Relaxed point defects in V3SiN (Cmcm)

Each is one defect in a periodic cell, named by the atoms that it adds and removes. Nearby atoms may have rearranged, and its site needn't be the most stable one. Unless it was free, the lattice is the bulk crystal's, which may come from another functional.

One N vacancy (N15Si16V48), relaxed in PBEsol:
79
Lattice="5.9629 0 -7.6373 -5.9629 0 -7.6373 0 9.744 0" pbc="T T T"
V 0 3.578 -14.925
V 0 0.289 -13.545
Si -1.438 2.366 -13.361
Si 1.438 2.366 -13.361
Si 0 7.323 -13.397
V 0 3.642 -11.799
V -1.504 8.441 -11.797
V 1.504 8.441 -11.797
N -1.502 4.896 -11.472
N 1.502 4.896 -11.472
N 0 9.727 -11.541
V -1.47 1.252 -11.145
V 1.47 1.252 -11.145
V -2.997 6.155 -11.092
V 0 6.18 -11.114
V 2.997 6.155 -11.092
Si -2.935 2.474 -9.567
Si 0 2.488 -9.575
Si 2.935 2.474 -9.567
V 0 9.318 -9.584
V -4.472 4.375 -9.536
V 4.472 4.375 -9.536
V -1.489 4.473 -9.55
V 1.489 4.473 -9.55
Si -1.486 7.345 -9.535
Si 1.486 7.345 -9.535
V -2.98 9.301 -9.541
V 2.98 9.301 -9.541
V -4.402 1.323 -8.009
V -1.467 1.279 -7.991
V 1.467 1.279 -7.991
V 4.402 1.323 -8.009
V 0 6.147 -7.964
V -2.997 6.169 -7.982
V 2.997 6.169 -7.982
N -2.969 0 -7.637
N 0 0 -7.637
N 2.969 0 -7.637
N -4.479 4.872 -7.637
N -1.505 4.872 -7.637
N 1.505 4.872 -7.637
N 4.479 4.872 -7.637
V -2.997 3.575 -7.293
V 0 3.597 -7.31
V 2.997 3.575 -7.293
V -4.402 8.421 -7.266
V 4.402 8.421 -7.266
V -1.467 8.465 -7.283
V 1.467 8.465 -7.283
V -2.98 0.443 -5.733
V 0 0.426 -5.691
V 2.98 0.443 -5.733
Si -1.486 2.399 -5.739
Si 1.486 2.399 -5.739
V -1.489 5.271 -5.725
V 1.489 5.271 -5.725
V -4.472 5.369 -5.738
V 4.472 5.369 -5.738
Si -2.935 7.27 -5.708
Si 0 7.256 -5.699
Si 2.935 7.27 -5.708
V -2.997 3.589 -4.183
V 0 3.564 -4.16
V 2.997 3.589 -4.183
V -1.47 8.492 -4.129
V 1.47 8.492 -4.129
N -2.981 0 -3.819
N 2.981 0 -3.819
N -1.502 4.848 -3.803
N 1.502 4.848 -3.803
N 0 0.017 -3.733
V -1.504 1.303 -3.478
V 1.504 1.303 -3.478
V 0 6.102 -3.475
Si 0 2.421 -1.878
Si -1.438 7.378 -1.913
Si 1.438 7.378 -1.913
V 0 9.455 -1.729
V 0 6.166 -0.349
